Relaxed surfaces of TiCr2 (I4/mmm)

Miller indices refer to the conventional cell with roughly a = 3.0 Å, c = 9.1 Å. A slab's termination, or an adsorbate's site, needn't be the most stable one. Unless it was free, the lattice is the bulk crystal's, which may come from another functional.

A (001) slab (4 Cr and 2 Ti atoms, net moment 0.2 μB), relaxed in r2SCAN with the first 3 atoms held:
6
Lattice="2.9856 0 0 0 2.9856 0 0 0 22.5475" pbc="T T F"
Cr 0 0 6.08
Cr 1.493 1.493 7.485
Ti 0 0 9.172
Cr 1.493 1.493 10.895
Cr 0 0 12.306
Ti 1.493 1.493 13.941

A (001) slab (4 Cr and 2 Ti atoms, net moment 0.2 μB), relaxed in r2SCAN with the first 3 atoms held:
6
Lattice="2.9856 0 0 0 2.9856 0 0 0 22.5475" pbc="T T F"
Ti 1.493 1.493 6.155
Cr 0 0 7.803
Cr 1.493 1.493 9.172
Ti 0 0 10.903
Cr 1.493 1.493 12.588
Cr 0 0 13.992

A (001) slab with Cl added as an adsorbate (1 Cl, 20 Cr and 10 Ti atoms, net moment 1.8 μB), relaxed in r2SCAN with the first 15 atoms held:
31
Lattice="2.9856 5.9712 0 -5.9712 2.9856 0 0 0 22.5475" pbc="T T F"
Cr 0 0 6.08
Cr -2.986 2.986 6.08
Cr 0 2.986 6.08
Cr -2.986 5.971 6.08
Cr 0 5.971 6.08
Cr -1.493 1.493 7.485
Cr -4.478 4.478 7.485
Cr -1.493 4.478 7.485
Cr 1.493 4.478 7.485
Cr -1.493 7.464 7.485
Ti 0 0 9.172
Ti -2.986 2.986 9.172
Ti 0 2.986 9.172
Ti -2.986 5.971 9.172
Ti 0 5.971 9.172
Cr -1.502 1.503 10.893
Cr -4.468 4.488 10.893
Cr -1.492 4.479 10.902
Cr 1.484 4.469 10.892
Cr -1.483 7.455 10.893
Cr 0.001 0 12.222
Cr -2.99 2.984 12.319
Cr 0.003 2.981 12.319
Cr -2.987 5.977 12.318
Cr 0.006 5.974 12.318
Ti -1.492 4.479 13.931
Ti -1.489 1.479 13.983
Ti -4.492 4.476 13.983
Ti 1.508 4.482 13.982
Ti -1.495 7.479 13.983
Cl -5.969 2.987 15.677

A (001) slab with OH added as an adsorbate (20 Cr, 1 H, 1 O and 10 Ti atoms, net moment 1.7 μB), relaxed in r2SCAN with the first 15 atoms held:
32
Lattice="2.9856 5.9712 0 -5.9712 2.9856 0 0 0 22.5475" pbc="T T F"
Cr 0 0 6.08
Cr -2.986 2.986 6.08
Cr 0 2.986 6.08
Cr -2.986 5.971 6.08
Cr 0 5.971 6.08
Cr -1.493 1.493 7.485
Cr -4.478 4.478 7.485
Cr -1.493 4.478 7.485
Cr 1.493 4.478 7.485
Cr -1.493 7.464 7.485
Ti 0 0 9.172
Ti -2.986 2.986 9.172
Ti 0 2.986 9.172
Ti -2.986 5.971 9.172
Ti 0 5.971 9.172
Cr -1.508 1.507 10.895
Cr -4.464 4.493 10.895
Cr -1.493 4.478 10.917
Cr 1.477 4.463 10.896
Cr -1.479 7.449 10.895
Cr 2.985 5.97 12.173
Cr -2.993 2.981 12.337
Cr 0.003 2.979 12.336
Cr -2.99 5.976 12.337
Cr 0.005 5.974 12.336
Ti -1.472 1.453 13.991
Ti -4.519 4.454 13.991
Ti -1.494 4.477 13.967
Ti 1.532 4.5 13.99
Ti -1.519 7.503 13.99
O 2.984 5.968 15.108
H -2.987 8.953 16.077

A (001) slab with OH added as an adsorbate (20 Cr, 1 H, 1 O and 10 Ti atoms, net moment 1.4 μB), relaxed in r2SCAN with the first 15 atoms held:
32
Lattice="2.9856 5.9712 0 -5.9712 2.9856 0 0 0 22.5475" pbc="T T F"
Cr 0 0 6.08
Cr -2.986 2.986 6.08
Cr 0 2.986 6.08
Cr -2.986 5.971 6.08
Cr 0 5.971 6.08
Cr -1.493 1.493 7.485
Cr -4.478 4.478 7.485
Cr -1.493 4.478 7.485
Cr 1.493 4.478 7.485
Cr -1.493 7.464 7.485
Ti 0 0 9.172
Ti -2.986 2.986 9.172
Ti 0 2.986 9.172
Ti -2.986 5.971 9.172
Ti 0 5.971 9.172
Cr -1.497 1.494 10.901
Cr -4.475 4.475 10.902
Cr -1.495 4.48 10.892
Cr 1.494 4.479 10.883
Cr -1.491 7.464 10.89
Cr 0 0.001 12.289
Cr -2.983 2.987 12.321
Cr -0.001 2.983 12.291
Cr -2.993 5.958 12.298
Cr 0.006 5.978 12.296
Ti -1.509 4.507 13.92
Ti 1.504 4.485 13.879
Ti -1.481 7.445 13.9
Ti -1.421 1.49 14.028
Ti -4.57 4.463 14.035
O -0.014 1.643 15.513
H -0.012 1.005 16.235
